Relaxed surfaces of AuAgV2Mo2O12 (P2/c)

Miller indices refer to the conventional cell with roughly a = 7.0 Å, b = 7.3 Å, c = 9.5 Å, beta = 107.4°. A slab's termination, or an adsorbate's site, needn't be the most stable one. Unless it was free, the lattice is the bulk crystal's, which may come from another functional.

A (10-1) slab (4 Ag, 4 Au, 8 Mo, 48 O and 8 V atoms), relaxed in r2SCAN+U with the first 36 atoms held:
72
Lattice="7.2797 0 0 0 10.1435 0 0 0 26.514" pbc="T T F"
O 0.898 5.099 9.226
O 4.554 5.314 9.292
O 2.725 7.41 9.546
O 6.377 7.545 9.612
O 4.414 2.659 9.98
O 1.044 2.655 10.122
V 0.92 7.642 10.186
Mo 4.561 7.601 10.165
Ag 2.614 0.831 10.414
Au 6.393 0.831 10.414
V 0.92 4.164 10.642
Mo 4.561 4.205 10.663
O 1.044 9.152 10.706
O 4.414 9.147 10.848
O 6.377 4.261 11.216
O 2.725 4.396 11.282
O 4.554 6.492 11.536
O 0.898 6.707 11.602
O 6.382 1.374 12.412
O 2.725 1.589 12.478
O 4.555 3.685 12.732
O 0.903 3.82 12.798
O 2.866 9.078 13.166
O 6.236 9.073 13.308
Mo 2.719 3.876 13.351
V 6.36 3.917 13.372
Au 0.887 7.25 13.6
Ag 4.666 7.25 13.6
V 6.36 0.439 13.828
Mo 2.719 0.48 13.849
O 6.236 5.427 13.892
O 2.866 5.422 14.034
O 0.903 0.536 14.402
O 4.555 0.671 14.468
O 2.725 2.768 14.722
O 6.382 2.982 14.788
O 2.733 8.832 6.13
O 4.557 0.706 6.234
O 1.001 0.827 6.286
O 6.441 9.019 6.33
O 6.34 2.585 6.644
O 2.897 6.159 6.745
O 6.202 6.417 6.691
Mo 2.724 0.931 6.849
V 6.276 0.869 6.795
Ag 4.529 4.344 7.048
O 2.907 2.62 7.18
Mo 2.727 7.7 7.437
V 6.373 7.802 7.471
Au 7.275 3.917 7.793
O 0.918 7.819 8.047
O 4.545 8.002 8.096
O 2.728 0.111 8.384
O 6.303 0.558 8.415
O 0.978 7.525 15.599
O 4.552 7.969 15.63
O 2.734 0.08 15.918
O 6.362 0.263 15.968
Au 0.004 4.165 16.222
V 0.907 0.28 16.544
Mo 4.552 0.382 16.577
O 4.374 5.461 16.836
Ag 2.75 3.739 16.966
V 1.004 7.213 17.219
Mo 4.557 7.152 17.166
O 1.078 1.665 17.323
O 4.381 1.924 17.269
O 0.94 5.497 17.369
O 6.28 7.256 17.728
O 0.84 9.207 17.684
O 2.723 7.376 17.781
O 4.546 9.394 17.883

A (10-1) slab with H2O added as an adsorbate (4 Ag, 4 Au, 2 H, 8 Mo, 49 O and 8 V atoms), relaxed in r2SCAN+U with the first 22 atoms held:
75
Lattice="7.2797 0 0 0 10.1435 0 0 0 26.514" pbc="T T F"
O 2.733 8.832 6.131
O 4.557 0.706 6.234
O 1.001 0.827 6.287
O 6.441 9.019 6.33
O 6.34 2.585 6.644
O 2.897 6.159 6.745
O 6.202 6.417 6.691
Mo 2.724 0.931 6.85
V 6.276 0.869 6.795
Ag 4.529 4.344 7.049
O 2.907 2.62 7.18
Mo 2.727 7.7 7.438
V 6.373 7.802 7.471
Au 7.275 3.917 7.793
O 0.918 7.819 8.047
O 4.545 8.002 8.096
O 2.728 0.111 8.385
O 6.303 0.558 8.415
O 0.898 5.099 9.226
O 4.554 5.314 9.292
O 2.725 7.41 9.546
O 6.377 7.545 9.612
O 4.339 2.691 9.915
V 0.922 7.657 10.146
O 1.131 2.675 10.246
Mo 4.553 7.623 10.161
Ag 2.683 0.866 10.449
Au 6.386 0.953 10.434
Mo 4.532 4.215 10.645
V 0.946 4.205 10.691
O 1.035 9.161 10.68
O 4.417 9.177 10.833
O 6.366 4.218 11.216
O 2.745 4.474 11.299
O 4.568 6.521 11.533
O 0.893 6.674 11.54
O 6.412 1.402 12.451
O 2.643 1.646 12.556
O 4.54 3.622 12.73
O 0.927 3.932 12.809
O 2.827 9.138 13.243
V 6.347 3.944 13.306
Mo 2.744 3.886 13.411
O 6.236 9.12 13.396
Au 0.922 7.117 13.531
Ag 4.595 7.287 13.609
O 6.131 5.461 13.774
Mo 2.705 0.54 13.93
V 6.341 0.491 13.891
O 2.969 5.431 14.08
O 0.879 0.591 14.526
O 4.533 0.779 14.496
O 6.454 3.017 14.742
O 2.703 2.857 14.826
O 1.008 7.416 15.534
O 4.523 8.133 15.621
O 2.713 0.163 15.994
O 6.331 0.233 16.012
Au 7.277 4.186 16.196
V 0.863 0.276 16.59
Mo 4.541 0.372 16.643
O 4.443 5.531 16.624
Ag 2.936 3.826 17.025
Mo 4.558 7.19 17.094
V 1.012 7.193 17.167
O 4.461 1.91 17.35
O 0.843 5.501 17.433
O 0.926 1.597 17.48
O 2.728 7.311 17.74
O 6.254 7.294 17.685
O 0.839 9.124 17.652
O 4.506 9.389 17.952
H 1.544 2.741 18.999
H 1.366 4.257 19.089
O 2.031 3.56 19.179

A (10-1) slab with H2O added as an adsorbate (4 Ag, 4 Au, 2 H, 8 Mo, 49 O and 8 V atoms), relaxed in r2SCAN+U with the first 22 atoms held:
75
Lattice="7.2797 0 0 0 10.1435 0 0 0 26.514" pbc="T T F"
O 2.733 8.832 6.131
O 4.557 0.706 6.234
O 1.001 0.827 6.287
O 6.441 9.019 6.33
O 6.34 2.585 6.644
O 2.897 6.159 6.745
O 6.202 6.417 6.691
Mo 2.724 0.931 6.85
V 6.276 0.869 6.795
Ag 4.529 4.344 7.049
O 2.907 2.62 7.18
Mo 2.727 7.7 7.438
V 6.373 7.802 7.471
Au 7.275 3.917 7.793
O 0.918 7.819 8.047
O 4.545 8.002 8.096
O 2.728 0.111 8.385
O 6.303 0.558 8.415
O 0.898 5.099 9.226
O 4.554 5.314 9.292
O 2.725 7.41 9.546
O 6.377 7.545 9.612
O 4.34 2.692 9.911
V 0.921 7.647 10.142
Mo 4.553 7.623 10.168
O 1.129 2.683 10.253
Ag 2.659 0.858 10.439
Au 6.393 0.941 10.432
Mo 4.531 4.213 10.643
V 0.946 4.215 10.695
O 1.034 9.143 10.693
O 4.419 9.18 10.833
O 6.365 4.22 11.219
O 2.748 4.475 11.306
O 4.567 6.535 11.547
O 0.895 6.643 11.526
O 6.431 1.375 12.446
O 2.663 1.617 12.534
O 4.541 3.618 12.724
O 0.928 3.937 12.814
O 2.882 9.115 13.247
V 6.345 3.959 13.298
Mo 2.749 3.876 13.41
Au 0.939 7.121 13.501
O 6.229 9.112 13.453
Ag 4.569 7.293 13.671
O 6.115 5.474 13.77
Mo 2.734 0.524 13.917
V 6.362 0.495 13.904
O 2.983 5.395 14.131
O 0.911 0.571 14.517
O 4.552 0.786 14.497
O 6.422 3.009 14.721
O 2.702 2.807 14.793
O 1.029 7.48 15.485
O 4.547 8.005 15.756
O 2.762 0.136 15.985
O 6.347 0.359 16.034
Au 0.026 4.188 16.127
V 0.913 0.342 16.583
Mo 4.555 0.448 16.648
O 4.422 5.476 16.928
Ag 2.749 3.772 17.044
V 1.028 7.187 17.112
O 4.371 1.998 17.326
O 1.021 5.459 17.294
Mo 4.618 7.151 17.274
O 1.097 1.69 17.429
O 0.851 9.209 17.643
O 6.412 7.257 17.656
O 2.682 7.405 17.741
O 4.594 9.488 17.981
O 4.519 7.196 19.55
H 3.678 7.651 19.697
H 5.218 7.803 19.825

A (10-1) slab with NH3 added as an adsorbate (4 Ag, 4 Au, 3 H, 8 Mo, 1 N, 48 O and 8 V atoms), relaxed in r2SCAN+U with the first 22 atoms held:
76
Lattice="7.2797 0 0 0 10.1435 0 0 0 26.514" pbc="T T F"
O 2.733 8.832 6.131
O 4.557 0.706 6.234
O 1.001 0.827 6.287
O 6.441 9.019 6.33
O 6.34 2.585 6.644
O 2.897 6.159 6.745
O 6.202 6.417 6.691
Mo 2.724 0.931 6.85
V 6.276 0.869 6.795
Ag 4.529 4.344 7.049
O 2.907 2.62 7.18
Mo 2.727 7.7 7.438
V 6.373 7.802 7.471
Au 7.275 3.917 7.793
O 0.918 7.819 8.047
O 4.545 8.002 8.096
O 2.728 0.111 8.385
O 6.303 0.558 8.415
O 0.898 5.099 9.226
O 4.554 5.314 9.292
O 2.725 7.41 9.546
O 6.377 7.545 9.612
O 4.331 2.687 9.893
O 1.147 2.659 10.224
Mo 4.553 7.614 10.167
V 0.922 7.661 10.163
Au 6.379 0.935 10.417
Ag 2.698 0.854 10.458
Mo 4.525 4.205 10.632
V 0.955 4.186 10.677
O 1.038 9.172 10.674
O 4.415 9.165 10.844
O 6.37 4.202 11.211
O 2.744 4.478 11.275
O 4.587 6.512 11.541
O 0.883 6.711 11.578
O 6.406 1.386 12.409
O 2.635 1.624 12.576
O 4.53 3.604 12.703
O 0.94 3.921 12.783
V 6.362 3.878 13.243
O 2.815 9.098 13.227
Mo 2.751 3.885 13.403
O 6.227 9.161 13.457
Au 0.88 7.095 13.592
Ag 4.784 7.249 13.623
Mo 2.694 0.488 13.928
V 6.331 0.551 13.9
O 6.174 5.334 13.871
O 2.987 5.442 14.033
O 0.876 0.573 14.536
O 4.498 0.78 14.508
O 6.458 2.821 14.589
O 2.653 2.898 14.845
O 0.921 7.335 15.612
O 4.53 8.075 15.623
O 2.694 0.078 15.993
O 6.31 0.381 16.049
Au 6.393 3.509 16.468
V 0.862 0.318 16.6
Mo 4.499 0.389 16.658
O 4.154 5.532 16.826
Ag 2.078 3.896 16.865
Mo 4.461 7.206 17.142
V 0.949 7.243 17.27
O 4.277 1.897 17.4
O 1.08 1.664 17.452
O 1.042 5.661 17.744
O 0.733 9.204 17.691
O 6.186 7.2 17.757
O 2.727 7.582 17.782
O 4.587 9.413 17.964
N 6.187 4.08 18.414
H 5.214 4.331 18.553
H 6.786 4.895 18.569
H 6.443 3.33 19.046

A (10-1) slab with NH3 added as an adsorbate (4 Ag, 4 Au, 3 H, 8 Mo, 1 N, 48 O and 8 V atoms), relaxed in r2SCAN+U with the first 22 atoms held:
76
Lattice="7.2797 0 0 0 10.1435 0 0 0 26.514" pbc="T T F"
O 2.733 8.832 6.131
O 4.557 0.706 6.234
O 1.001 0.827 6.287
O 6.441 9.019 6.33
O 6.34 2.585 6.644
O 2.897 6.159 6.745
O 6.202 6.417 6.691
Mo 2.724 0.931 6.85
V 6.276 0.869 6.795
Ag 4.529 4.344 7.049
O 2.907 2.62 7.18
Mo 2.727 7.7 7.438
V 6.373 7.802 7.471
Au 7.275 3.917 7.793
O 0.918 7.819 8.047
O 4.545 8.002 8.096
O 2.728 0.111 8.385
O 6.303 0.558 8.415
O 0.898 5.099 9.226
O 4.554 5.314 9.292
O 2.725 7.41 9.546
O 6.377 7.545 9.612
O 4.328 2.686 9.887
O 1.146 2.66 10.222
Mo 4.553 7.613 10.169
V 0.923 7.659 10.16
Au 6.383 0.938 10.418
Ag 2.702 0.852 10.458
Mo 4.522 4.202 10.63
V 0.951 4.185 10.676
O 1.037 9.167 10.679
O 4.416 9.164 10.846
O 6.366 4.196 11.21
O 2.742 4.475 11.274
O 4.59 6.514 11.545
O 0.885 6.698 11.568
O 6.414 1.396 12.412
O 2.63 1.61 12.575
O 4.524 3.588 12.699
O 0.935 3.91 12.783
V 6.356 3.85 13.244
O 2.809 9.084 13.227
Mo 2.747 3.884 13.397
O 6.23 9.163 13.439
Au 0.813 7.076 13.577
Ag 4.812 7.25 13.64
Mo 2.702 0.476 13.926
V 6.338 0.548 13.898
O 6.155 5.302 13.876
O 2.977 5.447 14.014
O 0.884 0.565 14.54
O 4.506 0.769 14.5
O 6.458 2.802 14.598
O 2.659 2.897 14.841
O 0.734 7.294 15.596
O 4.453 8.108 15.628
O 2.699 0.068 15.994
O 6.326 0.333 16.04
Au 6.399 3.493 16.477
V 0.876 0.278 16.595
Mo 4.514 0.347 16.657
O 4.142 5.503 16.722
Ag 2.055 3.878 16.838
Mo 4.361 7.17 17.116
V 0.677 7.196 17.254
O 4.303 1.868 17.382
O 1.069 1.614 17.464
O 1.094 5.669 17.727
O 0.775 9.137 17.673
O 6.189 7.139 17.758
O 2.783 7.54 17.835
O 4.636 9.399 17.978
N 6.206 4.055 18.429
H 5.217 4.133 18.639
H 6.669 4.954 18.56
H 6.624 3.363 19.042

A (10-1) slab (4 Ag, 4 Au, 8 Mo, 48 O and 8 V atoms), relaxed in r2SCAN+U with the first 22 atoms held:
72
Lattice="7.2797 0 0 0 10.1435 0 0 0 26.514" pbc="T T F"
O 2.733 8.832 6.131
O 4.557 0.706 6.234
O 1.001 0.827 6.287
O 6.441 9.019 6.33
O 6.34 2.585 6.644
O 2.897 6.159 6.745
O 6.202 6.417 6.691
Mo 2.724 0.931 6.85
V 6.276 0.869 6.795
Ag 4.529 4.344 7.049
O 2.907 2.62 7.18
Mo 2.727 7.7 7.438
V 6.373 7.802 7.471
Au 7.275 3.917 7.793
O 0.918 7.819 8.047
O 4.545 8.002 8.096
O 2.728 0.111 8.385
O 6.303 0.558 8.415
O 0.898 5.099 9.226
O 4.554 5.314 9.292
O 2.725 7.41 9.546
O 6.377 7.545 9.612
O 4.34 2.692 9.912
O 1.125 2.671 10.243
Mo 4.553 7.622 10.16
V 0.922 7.658 10.151
Ag 2.686 0.865 10.439
Au 6.385 0.95 10.437
Mo 4.531 4.215 10.644
V 0.942 4.201 10.689
O 1.034 9.164 10.675
O 4.42 9.176 10.833
O 6.364 4.22 11.212
O 2.741 4.469 11.3
O 4.563 6.518 11.531
O 0.896 6.685 11.553
O 6.415 1.4 12.455
O 2.656 1.636 12.535
O 4.54 3.631 12.729
O 0.923 3.932 12.806
O 2.85 9.131 13.226
V 6.343 3.963 13.306
Mo 2.74 3.877 13.405
O 6.24 9.119 13.421
Au 0.928 7.134 13.547
Ag 4.557 7.283 13.601
O 6.133 5.485 13.758
Mo 2.717 0.533 13.912
V 6.351 0.495 13.899
O 2.958 5.408 14.106
O 0.895 0.587 14.51
O 4.539 0.785 14.492
O 2.695 2.822 14.799
O 6.443 3.057 14.754
O 1.011 7.471 15.548
O 4.559 8.043 15.631
O 2.738 0.134 15.969
O 6.34 0.355 16.022
Au 0.009 4.229 16.191
V 0.897 0.337 16.58
Mo 4.54 0.446 16.635
O 4.384 5.506 16.799
Ag 2.739 3.799 17.035
Mo 4.569 7.192 17.148
V 1.022 7.227 17.182
O 4.354 1.979 17.345
O 1.078 1.687 17.412
O 0.947 5.514 17.391
O 6.29 7.284 17.702
O 0.833 9.2 17.652
O 2.729 7.402 17.758
O 4.55 9.438 17.921
